Relaxed point defects in Ge3SnS6 (P21)

Each is one defect in a periodic cell, named by the atoms that it adds and removes. Nearby atoms may have rearranged, and its site needn't be the most stable one. Unless it was free, the lattice is the bulk crystal's, which may come from another functional.

One Ge vacancy (Ge17S36Sn6), relaxed in r2SCAN:
59
Lattice="0 10.8722 0 -9.4219 0 6.4668 -5.9674 0 19.5239" pbc="T T T"
S -2.232 5.243 2.009
S -1.012 2.004 2.281
Sn -1.829 10.517 2.915
S -4.92 8.521 3.408
Ge -6.607 8.232 4.802
Ge -3.75 2.459 4.986
S -3.097 0.327 5.246
S -7.566 10.214 5.528
S -2.042 3.709 5.595
S -5.6 2.796 6.171
Ge -2.817 5.848 6.418
S -5.565 7.703 6.702
S -8.786 9.35 6.984
S -8.324 5.714 7.624
Ge -7.436 7.729 7.888
Ge -4.727 2.988 8.221
S -4.117 5.114 8.488
S -2.987 1.787 8.744
S -6.555 2.622 9.448
Sn -3.892 10.285 9.434
Sn -9.543 4.9 10.013
S -6.755 7.994 9.992
S -10.363 7.356 10.591
S -9.119 10.647 10.915
Ge -8.608 8.491 11.177
Ge -5.715 2.447 11.515
S -5.16 0.307 11.784
S -3.996 3.68 12.139
S -7.578 2.802 12.688
Ge -10.475 0.437 13.023
Ge -4.781 5.826 12.983
S -7.744 8.307 13.243
S -11.286 9.167 13.821
S -10.178 5.753 14.107
Ge -9.594 7.885 14.414
Ge -6.791 2.951 14.776
S -6.137 5.069 15.012
S -5.141 1.666 15.431
S -8.681 2.675 15.91
Sn -11.441 4.864 16.51
S -8.788 7.991 16.504
Sn -6.141 10.304 16.471
S -12.347 7.239 17.144
S -11.224 10.572 17.438
Ge -10.623 8.452 17.713
Ge -7.889 2.434 18.002
S -7.533 0.326 18.398
S -6.158 3.716 18.599
S -9.685 3.01 19.2
Ge -6.904 5.873 19.389
Ge -12.569 0.33 19.559
S -9.794 8.27 19.778
S -13.416 9.073 20.241
S -12.172 5.746 20.751
Ge -11.693 7.914 20.908
Ge -8.766 3.116 21.235
S -10.567 2.582 22.452
Sn -13.544 4.65 23.076
S -14.297 7.1 23.666
